Relaxed structures from a DFT study of an adlayer of CH3CH(CH3)O on Al-terminated Al3Ti(110)

They can include metastable forms and reference structures, such as a clean host or a free molecule. Learned potentials proposed many of the starting structures, and made any amorphous part.

A slab (Al66C21H49O7Ti18), relaxed in rev-vdW-DF2 with the first 48 atoms held:
161
Lattice="10.842 0 0 -2.7105 12.9145 0 0 0 27.5" pbc="T T F"
Al 1.355 2.152 6
Al 4.066 2.152 6
Al 6.776 2.152 6
Al 9.487 2.152 6
Al -1.355 6.457 6
Al 1.355 6.457 6
Al 4.066 6.457 6
Al 6.776 6.457 6
Al -1.355 10.762 6
Al 1.355 10.762 6
Al 4.066 10.762 6
Al 6.776 10.762 6
Al 0 0 7.355
Ti 2.711 0 7.355
Al 5.421 0 7.355
Ti 8.132 0 7.355
Ti 0 4.305 7.355
Al 2.71 4.305 7.355
Ti 5.421 4.305 7.355
Al 8.132 4.305 7.355
Al 0 8.61 7.355
Ti 2.711 8.61 7.355
Al 5.421 8.61 7.355
Ti 8.131 8.61 7.355
Al 1.355 2.152 8.71
Al 4.066 2.152 8.71
Al 6.776 2.152 8.71
Al 9.487 2.152 8.71
Al -1.355 6.457 8.71
Al 1.355 6.457 8.71
Al 4.066 6.457 8.71
Al 6.776 6.457 8.71
Al -1.355 10.762 8.71
Al 1.355 10.762 8.71
Al 4.066 10.762 8.71
Al 6.776 10.762 8.71
Ti 0 0 10.066
Al 2.711 0 10.066
Ti 5.421 0 10.066
Al 8.132 0 10.066
Al 0 4.305 10.066
Ti 2.71 4.305 10.066
Al 5.421 4.305 10.066
Ti 8.132 4.305 10.066
Ti 0 8.61 10.066
Al 2.711 8.61 10.066
Ti 5.421 8.61 10.066
Al 8.131 8.61 10.066
Al 1.364 2.162 11.418
Al 4.057 2.158 11.432
Al 6.783 2.161 11.419
Al 9.483 2.167 11.418
Al -1.335 6.487 11.406
Al 1.366 6.465 11.398
Al 4.078 6.471 11.402
Al 6.769 6.471 11.399
Al -1.362 10.784 11.413
Al 4.057 10.752 11.381
Al 6.784 10.777 11.411
Al 1.362 10.771 11.52
Ti 8.13 0.003 12.709
Ti 0.003 4.305 12.7
Ti 5.425 4.299 12.693
Ti 8.126 8.605 12.704
Ti 2.72 8.618 12.776
Ti 0.029 12.851 12.801
Al 0.009 0.04 12.935
Al 2.712 4.342 12.891
Al 8.129 4.32 12.918
Al -0.022 8.647 12.891
Al 5.434 8.633 12.899
Al 5.427 0.032 12.993
Al 4.138 10.859 13.964
Al 1.341 2.231 14.106
Al 6.757 2.235 14.122
Al 4.11 2.263 14.121
Al 9.529 2.254 14.108
Al 1.355 6.5 14.082
Al 4.048 6.495 14.077
Al 6.787 6.491 14.074
Al 9.42 6.52 14.065
Al -1.341 10.789 14.117
Al 6.741 10.83 14.087
O 2.754 10.183 15.042
Al 1.203 11.397 15.013
O 2.728 2.396 15.429
O -0.072 6.453 15.398
O 5.441 6.482 15.435
O 8.075 10.798 15.431
O 8.148 2.201 15.452
H 3.994 8.729 15.787
H 7.647 8.204 16.107
H 7.239 4.551 16.208
H 4.76 4.715 16.25
H 2.014 7.628 16.216
C 3.228 9.402 16.218
H 6.474 0.228 16.307
H 1.388 4.405 16.308
H 8.952 0.546 16.395
H 9.79 4.945 16.414
H 6.212 9.154 16.518
H 0.927 0.779 16.608
C 5.356 5.584 16.582
C -0.296 5.724 16.64
H 3.383 0.886 16.67
C 8.283 1.39 16.656
H 1.14 9.094 16.693
C 2.814 1.825 16.765
C 2.095 8.568 16.775
C 7.252 8.953 16.81
C 8.086 10.218 16.765
H 4.697 10.891 16.758
O 1.148 11.444 16.777
C 6.73 5.109 17.009
H -1.702 9.966 16.962
C 6.934 0.856 17.086
C 0.982 5.058 17.095
H 0.811 2.443 17.225
C 3.9 10.301 17.238
C 1.412 1.529 17.254
H 6.257 1.694 17.307
H 4.593 2.921 17.345
H 7.357 5.96 17.312
H 9.16 7.252 17.311
H 9.756 2.813 17.363
H 1.739 5.812 17.355
H 3.656 6.649 17.395
H 6.552 11.488 17.62
C 3.553 2.794 17.677
H 3.069 3.777 17.671
C 4.645 6.304 17.715
C -0.835 6.673 17.698
H 3.182 10.987 17.692
H 8.197 12.163 17.732
C 8.914 2.232 17.757
H 2.271 8.335 17.836
H 7.251 8.534 17.83
C 7.61 11.24 17.787
H 6.627 4.44 17.878
H -0.445 12.162 17.861
H 7.04 0.253 18.001
H 0.789 4.46 17.999
H 5.23 7.178 18.04
H -0.052 7.375 18.019
H 4.364 9.678 18.02
C 0.523 11.655 18.023
H 8.181 2.935 18.176
H -0.346 9.637 18.204
H 1.422 1.161 18.291
H 4.517 0.475 18.397
H 9.284 1.588 18.57
H 4.515 5.631 18.577
H -1.174 6.105 18.579
H 3.565 2.421 18.712
C 0.229 10.36 18.793
H 7.707 10.825 18.803
C 1.393 12.533 18.934
H 1.162 9.875 19.114
H 2.236 11.95 19.338
H -0.354 10.604 19.695
H 0.805 12.902 19.79

A slab (Al66C21H49O7Ti18), relaxed in rev-vdW-DF2 with the first 48 atoms held:
161
Lattice="10.842 0 0 -2.7105 12.9145 0 0 0 27.5" pbc="T T F"
Al 1.355 2.152 6
Al 4.066 2.152 6
Al 6.776 2.152 6
Al 9.487 2.152 6
Al -1.355 6.457 6
Al 1.355 6.457 6
Al 4.066 6.457 6
Al 6.776 6.457 6
Al -1.355 10.762 6
Al 1.355 10.762 6
Al 4.066 10.762 6
Al 6.776 10.762 6
Al 0 0 7.355
Ti 2.711 0 7.355
Al 5.421 0 7.355
Ti 8.132 0 7.355
Ti 0 4.305 7.355
Al 2.71 4.305 7.355
Ti 5.421 4.305 7.355
Al 8.132 4.305 7.355
Al 0 8.61 7.355
Ti 2.711 8.61 7.355
Al 5.421 8.61 7.355
Ti 8.131 8.61 7.355
Al 1.355 2.152 8.71
Al 4.066 2.152 8.71
Al 6.776 2.152 8.71
Al 9.487 2.152 8.71
Al -1.355 6.457 8.71
Al 1.355 6.457 8.71
Al 4.066 6.457 8.71
Al 6.776 6.457 8.71
Al -1.355 10.762 8.71
Al 1.355 10.762 8.71
Al 4.066 10.762 8.71
Al 6.776 10.762 8.71
Ti 0 0 10.066
Al 2.711 0 10.066
Ti 5.421 0 10.066
Al 8.132 0 10.066
Al 0 4.305 10.066
Ti 2.71 4.305 10.066
Al 5.421 4.305 10.066
Ti 8.132 4.305 10.066
Ti 0 8.61 10.066
Al 2.711 8.61 10.066
Ti 5.421 8.61 10.066
Al 8.131 8.61 10.066
Al 9.506 2.136 11.383
Al 4.044 2.17 11.409
Al 6.774 6.434 11.429
Al 9.475 6.431 11.401
Al 1.365 6.455 11.398
Al 4.058 6.455 11.416
Al -1.36 10.762 11.404
Al 1.364 10.797 11.413
Al 4.072 10.784 11.414
Al 6.791 10.759 11.385
Al 1.354 2.149 11.452
Al 6.772 2.155 11.463
Ti 2.711 0.012 12.712
Ti -0.002 4.292 12.716
Ti 2.71 8.627 12.706
Ti 8.128 8.619 12.725
Ti 8.127 0.037 12.751
Ti 5.418 4.264 12.769
Al 8.126 12.888 12.835
Al 5.421 0.06 12.93
Al 8.138 4.247 12.91
Al 2.697 4.31 12.858
Al 0.009 8.626 13.016
Al 5.41 8.577 13.002
Al 1.285 6.416 14.03
Al 6.647 10.788 13.982
Al -1.249 10.863 14.03
Al 9.474 2.125 14.084
Al 4.08 2.16 14.12
Al 4.175 6.348 14.051
Al 6.785 6.395 14.125
Al -1.334 6.453 14.063
Al 1.351 10.789 14.104
Al 4.046 10.797 14.105
Al 1.34 2.119 14.311
Al 6.797 2.246 14.468
O 8.126 10.234 15.053
O 2.748 6.822 15.205
O 8.188 6.374 15.444
O -0.133 1.962 15.536
O 2.789 2.227 15.547
O 2.678 10.851 15.482
H 7.237 12.25 15.892
H 3.243 8.642 16.034
H 2.177 4.915 16.097
H 8.479 8.466 16.051
O 7.161 2.338 16.238
H -0.796 4.481 16.152
H 6.066 8.987 16.285
C 8.176 9.486 16.324
H 8.644 0.459 16.363
C 2.9 7.662 16.401
H 0.802 8.205 16.391
H 3.118 12.636 16.429
H 7.664 4.684 16.515
C 9.627 0.058 16.647
H 0.958 3.756 16.645
H 3.978 3.475 16.652
C 8.269 5.587 16.678
H 4.885 6.883 16.738
H -0.649 10.107 16.7
C 2.739 11.636 16.71
H 0.645 12.239 16.657
C -0.203 1.172 16.771
C 2.98 3.029 16.762
C 1.96 4.141 16.838
H 0.803 0.736 16.9
C 9.702 5.189 16.918
H -0.496 6.08 16.888
C 6.801 9.473 16.948
H 5.32 1.823 16.981
C 1.562 7.826 17.093
H 6.481 10.499 17.148
H 5.673 4.365 17.22
C -1.616 10.106 17.218
H 4.7 10.894 17.219
C 6.273 2.258 17.34
C 3.959 7.058 17.307
C 1.364 11.75 17.332
H 1.222 6.871 17.516
H -1.868 11.144 17.489
H 0.995 10.749 17.594
H 6.826 12.461 17.619
H 3.631 6.101 17.735
H 6.713 6.731 17.695
C 3.701 10.949 17.662
H 9.293 2.512 17.759
H 1.968 4.601 17.84
C 7.75 6.409 17.845
H 9.807 4.723 17.907
H 1.655 8.544 17.922
H 6.818 8.937 17.906
H 3.358 9.928 17.875
H 7.233 0.427 18.036
H 3.729 1.377 17.965
C 10.268 2.049 17.958
C 2.954 2.148 18.003
C 5.992 3.624 17.966
H 8.386 7.293 17.993
H 1.987 1.652 18.133
H 4.191 7.75 18.132
H -1.506 9.519 18.144
H 0.161 2.83 18.172
H 1.425 12.33 18.264
C 6.818 1.35 18.447
H 6.905 3.988 18.453
H 3.769 11.488 18.616
H 5.217 3.544 18.744
H 7.791 5.818 18.771
H 10.177 1.418 18.857
H 3.131 2.769 18.895
H 7.616 1.858 19.008
H 6.018 1.096 19.162

A slab (Al66C24H56O8Ti18), relaxed in rev-vdW-DF2 with the first 48 atoms held:
172
Lattice="10.842 0 0 -2.7105 12.9145 0 0 0 27.5" pbc="T T F"
Al 1.355 2.152 6
Al 4.066 2.152 6
Al 6.776 2.152 6
Al 9.487 2.152 6
Al -1.355 6.457 6
Al 1.355 6.457 6
Al 4.066 6.457 6
Al 6.776 6.457 6
Al -1.355 10.762 6
Al 1.355 10.762 6
Al 4.066 10.762 6
Al 6.776 10.762 6
Al 0 0 7.355
Ti 2.711 0 7.355
Al 5.421 0 7.355
Ti 8.132 0 7.355
Ti 0 4.305 7.355
Al 2.71 4.305 7.355
Ti 5.421 4.305 7.355
Al 8.132 4.305 7.355
Al 0 8.61 7.355
Ti 2.711 8.61 7.355
Al 5.421 8.61 7.355
Ti 8.131 8.61 7.355
Al 1.355 2.152 8.71
Al 4.066 2.152 8.71
Al 6.776 2.152 8.71
Al 9.487 2.152 8.71
Al -1.355 6.457 8.71
Al 1.355 6.457 8.71
Al 4.066 6.457 8.71
Al 6.776 6.457 8.71
Al -1.355 10.762 8.71
Al 1.355 10.762 8.71
Al 4.066 10.762 8.71
Al 6.776 10.762 8.71
Ti 0 0 10.066
Al 2.711 0 10.066
Ti 5.421 0 10.066
Al 8.132 0 10.066
Al 0 4.305 10.066
Ti 2.71 4.305 10.066
Al 5.421 4.305 10.066
Ti 8.132 4.305 10.066
Ti 0 8.61 10.066
Al 2.711 8.61 10.066
Ti 5.421 8.61 10.066
Al 8.131 8.61 10.066
Al 4.062 6.436 11.327
Al 6.752 2.171 11.431
Al 9.487 2.158 11.393
Al 9.475 6.457 11.363
Al 1.378 10.746 11.377
Al -1.361 10.755 11.378
Al 6.791 10.763 11.385
Al 1.345 2.159 11.451
Al 4.049 2.188 11.453
Al 1.344 6.435 11.454
Al 6.785 6.463 11.482
Al 4.076 10.745 11.585
Ti 2.718 8.511 12.678
Ti 0.002 12.892 12.688
Al 5.392 0.038 12.798
Al 10.83 0.004 12.807
Ti -0.03 4.359 12.752
Ti 5.404 4.352 12.783
Ti 8.15 8.626 12.793
Ti 5.385 12.892 12.81
Al 5.449 8.504 12.875
Al 2.663 4.292 13.006
Al 8.116 4.354 13.024
Al 0.056 8.588 12.973
Al 4.06 6.443 13.935
Al -1.179 10.85 13.948
Al 9.418 2.076 14.016
Al -1.363 6.503 13.966
Al 1.501 10.803 13.982
Al 6.521 10.771 13.957
Al 6.866 2.093 14.062
Al 3.942 1.999 14.196
Al 1.32 2.086 14.233
Al 1.376 6.591 14.428
Al 6.782 6.468 14.467
O 8.123 10.294 14.879
O 5.43 2.583 15.151
Al 4.316 12.002 15.243
O 2.786 10.859 15.339
O -0.156 2.042 15.397
H 4.331 8.643 15.533
O 2.645 1.975 15.626
H -0.41 4.697 15.862
H 8.876 3.88 15.976
H 1.984 9.05 15.977
H 0.345 12.193 15.998
O 6.506 6.405 16.227
O 1.584 6.9 16.18
H -1.351 8.431 16.211
H 3.453 3.933 16.278
C 8.103 10.092 16.332
H 4.873 5.019 16.377
C 2.703 9.789 16.366
C 9.832 4.025 16.492
C 4.038 9.097 16.491
H 7.214 9.47 16.521
C 5.354 2.942 16.583
H 7.083 4.192 16.645
H -0.604 10.004 16.582
C -0.287 2.721 16.681
H 7.042 11.952 16.682
H -2.023 12.07 16.687
H 4.36 0.172 16.816
H 1.38 0.864 16.769
C 2.43 1.172 16.836
C 4.413 4.104 16.768
C -1.488 9.371 16.765
H 4.827 9.786 16.816
C 0.575 12.851 16.849
H 7.422 2.432 16.881
H 0.73 2.927 17.015
C 7.968 11.447 16.99
O 4.558 12.3 16.953
H 4.976 2.035 17.073
C 6.731 3.257 17.095
H 1.662 4.531 17.096
H -0.17 6.332 17.094
H 8.998 1.343 17.165
H 3.948 8.292 17.229
C 0.888 6.513 17.349
H 8.821 6.808 17.422
H 6.599 8.098 17.393
H 9.639 4.503 17.459
C 6.659 6.999 17.498
C 9.87 1.792 17.657
C 2.194 10.369 17.672
H 1.105 10.465 17.668
H 4.234 4.241 17.842
H -1.542 9.156 17.841
H 2.635 11.351 17.832
H 0.382 12.312 17.786
C 1.503 5.244 17.91
H 10.534 0.981 17.983
H 4.553 6.667 18.024
C 8.003 6.644 18.13
H 0.501 8.52 18.118
H 7.978 11.35 18.087
C 2.61 1.903 18.175
H 2.237 2.928 18.182
H 6.7 3.4 18.188
C 4.921 12.376 18.324
H 8.585 0.003 18.392
H 2.484 5.474 18.352
H 8.011 5.586 18.43
C 0.914 7.566 18.449
H 3.659 1.919 18.501
C 5.548 6.602 18.481
H 2.464 9.721 18.512
H 5.916 10.425 18.456
H 6.423 1.239 18.649
H 9.532 2.341 18.55
H 0.869 4.787 18.689
H 5.691 5.574 18.844
H 1.945 7.724 18.801
H 2.048 1.335 18.933
H 8.188 7.253 19.031
C 5.189 11.03 19.012
C 6.617 0.276 19.133
H 4.284 10.432 19.16
H 0.316 7.21 19.304
H 2.949 12.662 19.254
H 5.579 7.277 19.352
H 5.622 11.238 20.005
H 7.018 0.474 20.14

A slab (Al66C24H56O8Ti18), relaxed in rev-vdW-DF2 with the first 48 atoms held:
172
Lattice="10.842 0 0 -2.7105 12.9145 0 0 0 27.5" pbc="T T F"
Al 1.355 2.152 6
Al 4.066 2.152 6
Al 6.776 2.152 6
Al 9.487 2.152 6
Al -1.355 6.457 6
Al 1.355 6.457 6
Al 4.066 6.457 6
Al 6.776 6.457 6
Al -1.355 10.762 6
Al 1.355 10.762 6
Al 4.066 10.762 6
Al 6.776 10.762 6
Al 0 0 7.355
Ti 2.711 0 7.355
Al 5.421 0 7.355
Ti 8.132 0 7.355
Ti 0 4.305 7.355
Al 2.71 4.305 7.355
Ti 5.421 4.305 7.355
Al 8.132 4.305 7.355
Al 0 8.61 7.355
Ti 2.711 8.61 7.355
Al 5.421 8.61 7.355
Ti 8.131 8.61 7.355
Al 1.355 2.152 8.71
Al 4.066 2.152 8.71
Al 6.776 2.152 8.71
Al 9.487 2.152 8.71
Al -1.355 6.457 8.71
Al 1.355 6.457 8.71
Al 4.066 6.457 8.71
Al 6.776 6.457 8.71
Al -1.355 10.762 8.71
Al 1.355 10.762 8.71
Al 4.066 10.762 8.71
Al 6.776 10.762 8.71
Ti 0 0 10.066
Al 2.711 0 10.066
Ti 5.421 0 10.066
Al 8.132 0 10.066
Al 0 4.305 10.066
Ti 2.71 4.305 10.066
Al 5.421 4.305 10.066
Ti 8.132 4.305 10.066
Ti 0 8.61 10.066
Al 2.711 8.61 10.066
Ti 5.421 8.61 10.066
Al 8.131 8.61 10.066
Al 4.065 6.432 11.332
Al 9.477 6.45 11.343
Al 1.347 2.165 11.447
Al 6.748 2.169 11.411
Al 9.481 2.163 11.403
Al 1.35 6.436 11.447
Al 1.378 10.748 11.386
Al -1.364 10.757 11.386
Al 6.793 10.768 11.404
Al 4.05 2.19 11.456
Al 6.786 6.46 11.476
Al 4.079 10.744 11.579
Ti 2.691 -0.001 12.692
Ti -0.014 4.345 12.741
Ti 2.722 8.515 12.688
Al 5.377 0.022 12.793
Al 10.815 0.049 12.824
Ti 5.418 4.342 12.782
Ti 8.154 8.593 12.768
Ti 5.371 12.905 12.812
Al 5.461 8.515 12.885
Al 2.674 4.302 12.985
Al 8.142 4.349 12.978
Al 0.058 8.619 13.009
Al -1.314 6.52 13.93
Al 6.881 2.108 14.011
Al 4.11 6.445 13.95
Al 6.491 10.79 13.988
Al -1.264 10.863 13.96
Al 1.376 10.851 13.993
Al 9.445 2.102 14.079
Al 3.908 1.991 14.201
Al 1.296 2.108 14.279
Al 6.848 6.375 14.44
Al 1.424 6.535 14.373
O 8.062 10.441 14.989
O 5.426 2.625 15.059
Al 4.177 12.01 15.184
O 2.633 10.865 15.345
O -0.163 2.106 15.528
H 4.309 8.86 15.451
O 2.674 2.065 15.664
H -0.296 4.869 15.655
H 1.863 9.02 15.903
H 8.995 4.098 16.001
O 1.923 6.613 16.091
H 0.269 12.305 16.113
O 6.921 6.091 16.204
C 2.56 9.761 16.332
C -0.846 4.279 16.404
C 3.918 9.132 16.444
H -2.024 12.433 16.433
C 5.441 2.876 16.517
H 7.309 3.877 16.533
H 3.625 4.073 16.46
H 5.163 5.004 16.456
H -1.484 8.744 16.45
C 8.049 10.452 16.452
H 7.057 12.379 16.598
H 7.431 2.071 16.654
C -0.114 2.998 16.688
H 7.139 9.913 16.741
H -0.668 10.297 16.715
H 0.948 3.239 16.821
C 4.65 4.118 16.848
H 4.349 0.187 16.914
H 1.414 1.077 16.912
C 2.477 1.33 16.923
C -1.573 9.717 16.949
H 4.617 9.82 16.935
C 7.992 11.891 16.908
O 4.201 12.398 16.893
C 3.26 0.039 16.956
H 4.979 1.982 16.952
C 6.872 2.97 16.96
H 3.853 8.211 17.03
H 6.152 8.409 16.985
H -0.49 6.918 17.094
H 8.379 7.171 17.175
H -0.937 4.875 17.316
H 1.3 5.129 17.378
C 1.535 6.211 17.389
C 7.398 6.709 17.384
C 2.049 10.24 17.681
H 0.969 10.411 17.683
C 0.303 6.982 17.849
C 6.43 7.788 17.839
H 9.123 2.198 17.908
H 4.606 4.212 17.944
H 0.325 12.433 17.899
H 8.325 0.432 18.047
C 10.21 2.326 17.951
H 3.619 6.051 17.998
H 0.555 8.042 17.987
H -1.618 9.565 18.039
H 2.556 11.166 17.958
H 8.095 11.962 18.002
H -0.171 1.348 18.133
H 6.926 3.054 18.054
C 2.718 2.127 18.212
H 2.345 3.157 18.167
H 5.511 7.33 18.233
H 6.009 10.844 18.201
C 4.767 12.649 18.163
H 8.277 4.923 18.345
C 2.666 6.401 18.406
H 2.267 9.48 18.445
H 3.774 2.157 18.507
H 5.973 1.25 18.646
C 7.575 5.735 18.555
H 6.864 8.421 18.631
H 2.777 7.457 18.693
H -0.406 2.976 18.812
H 6.606 5.293 18.833
H -0.088 6.593 18.804
C 5.308 11.386 18.844
H 2.175 1.608 19.018
C 6.459 0.385 19.108
H 4.494 10.7 19.119
H 2.447 5.829 19.322
H 7.952 6.295 19.426
H 2.965 12.584 19.4
H 5.842 11.667 19.766
H 6.963 0.725 20.026

A slab (Al66C24H56O8Ti18), relaxed in rev-vdW-DF2 with the first 48 atoms held:
172
Lattice="10.842 0 0 -2.7105 12.9145 0 0 0 27.5" pbc="T T F"
Al 1.355 2.152 6
Al 4.066 2.152 6
Al 6.776 2.152 6
Al 9.487 2.152 6
Al -1.355 6.457 6
Al 1.355 6.457 6
Al 4.066 6.457 6
Al 6.776 6.457 6
Al -1.355 10.762 6
Al 1.355 10.762 6
Al 4.066 10.762 6
Al 6.776 10.762 6
Al 0 0 7.355
Ti 2.711 0 7.355
Al 5.421 0 7.355
Ti 8.132 0 7.355
Ti 0 4.305 7.355
Al 2.71 4.305 7.355
Ti 5.421 4.305 7.355
Al 8.132 4.305 7.355
Al 0 8.61 7.355
Ti 2.711 8.61 7.355
Al 5.421 8.61 7.355
Ti 8.131 8.61 7.355
Al 1.355 2.152 8.71
Al 4.066 2.152 8.71
Al 6.776 2.152 8.71
Al 9.487 2.152 8.71
Al -1.355 6.457 8.71
Al 1.355 6.457 8.71
Al 4.066 6.457 8.71
Al 6.776 6.457 8.71
Al -1.355 10.762 8.71
Al 1.355 10.762 8.71
Al 4.066 10.762 8.71
Al 6.776 10.762 8.71
Ti 0 0 10.066
Al 2.711 0 10.066
Ti 5.421 0 10.066
Al 8.132 0 10.066
Al 0 4.305 10.066
Ti 2.71 4.305 10.066
Al 5.421 4.305 10.066
Ti 8.132 4.305 10.066
Ti 0 8.61 10.066
Al 2.711 8.61 10.066
Ti 5.421 8.61 10.066
Al 8.131 8.61 10.066
Al 9.461 2.141 11.394
Al 4.046 2.155 11.376
Al 1.365 6.433 11.413
Al 4.064 6.446 11.396
Al 6.791 6.462 11.425
Al 9.481 6.461 11.396
Al -1.329 10.753 11.362
Al 1.388 10.778 11.37
Al 4.08 10.76 11.377
Al 1.339 2.148 11.511
Al 6.763 2.161 11.534
Al 6.795 10.781 11.486
Ti 2.718 8.624 12.685
Ti 5.42 12.888 12.719
Ti 2.71 0.036 12.764
Ti 0.048 4.26 12.813
Ti 5.455 4.294 12.845
Al 8.178 4.312 12.774
Ti 8.142 8.65 12.773
Al 2.691 12.899 12.791
Al 2.753 4.29 12.855
Al 0.017 8.595 12.956
Al 8.074 12.875 12.962
Al 5.422 8.697 13.052
Al 4.275 2.166 13.967
Al 9.51 2.227 14.01
Al -1.22 6.358 13.992
Al 6.658 6.388 14.037
Al -1.383 10.75 13.951
Al 1.242 10.785 13.969
Al 4.1 10.869 14.044
Al 1.368 6.477 14.087
Al 4.05 6.524 14.078
Al 6.798 10.699 14.523
O 2.666 1.552 14.891
Al 1.199 2.875 14.954
O 8.155 6.787 15.082
O 8.058 2.086 15.208
Al 6.662 3.393 15.244
O 2.618 10.62 15.229
O 2.696 6.595 15.456
H 0.903 12.792 15.599
H 8.795 0.234 15.714
H 6.207 0.322 15.69
H 3.645 4.06 15.837
H -1.482 12.3 15.854
C 2.966 0.659 16.041
C 8.194 1.014 16.217
O 6.675 10.654 16.312
H 1.105 8.765 16.434
H 4.69 5.309 16.502
C 8.206 6.75 16.549
H 3.682 8.583 16.537
C 1.727 0.019 16.603
C 6.853 0.426 16.576
H 1.647 5.232 16.565
H -0.484 6.889 16.578
H -1.328 8.449 16.554
H 0.361 10.371 16.628
H 4.613 1.914 16.66
O 1.032 2.95 16.701
C 3.738 4.782 16.658
C 2.603 5.765 16.663
H 6.848 8.432 16.746
C 2.522 10.375 16.665
H 8.234 5.68 16.804
H 6.055 6.833 16.751
H 4.659 10.046 16.805
H 1.017 0.772 16.953
O 6.72 3.74 16.983
C -1.356 7.436 16.97
C 1.188 9.726 16.962
H 4.313 12.337 16.982
C 3.74 1.405 17.093
H 9.939 1.862 17.135
C 6.943 7.392 17.09
C 3.717 9.544 17.068
H -1.668 10.307 17.14
H 2.553 11.363 17.161
H 6.35 1.03 17.338
C 8.928 1.551 17.419
H 7.496 12.221 17.365
C 7.217 11.165 17.52
H -0.69 12.304 17.454
H 3.109 2.159 17.566
H 3.799 4.246 17.609
H 0.091 5.315 17.684
H 8.384 2.417 17.807
H 4.102 0.701 17.859
C 2.602 6.588 17.941
H 1.838 7.373 17.931
C 1.04 3.393 18.045
H 9.819 3.973 17.955
H 1.071 9.56 18.045
C 8.467 10.414 17.969
H 3.584 7.048 18.116
H -1.265 7.488 18.066
H 8.988 0.79 18.208
H 2.008 3.886 18.247
H 5.713 5.049 18.226
H 6.944 7.377 18.192
H 3.712 9.359 18.153
C 6.382 4.173 18.299
C -0.072 4.407 18.272
H 8.207 9.414 18.339
H 5.283 11.641 18.48
H 4.703 2.801 18.678
H 8.224 5.346 18.661
C 6.214 11.097 18.679
H 2.389 5.92 18.79
H -1.876 10.957 18.788
H 5.96 10.05 18.899
H 1.73 1.515 18.979
H -0.028 1.761 19.081
C 0.943 2.27 19.096
C 5.659 3.096 19.113
H 6.292 2.2 19.212
C 7.578 4.615 19.152
H -0.147 4.693 19.334
H 8.195 3.757 19.456
H 6.673 11.531 19.582
H 1.067 2.727 20.09
H 5.461 3.48 20.127
H 7.187 5.081 20.07
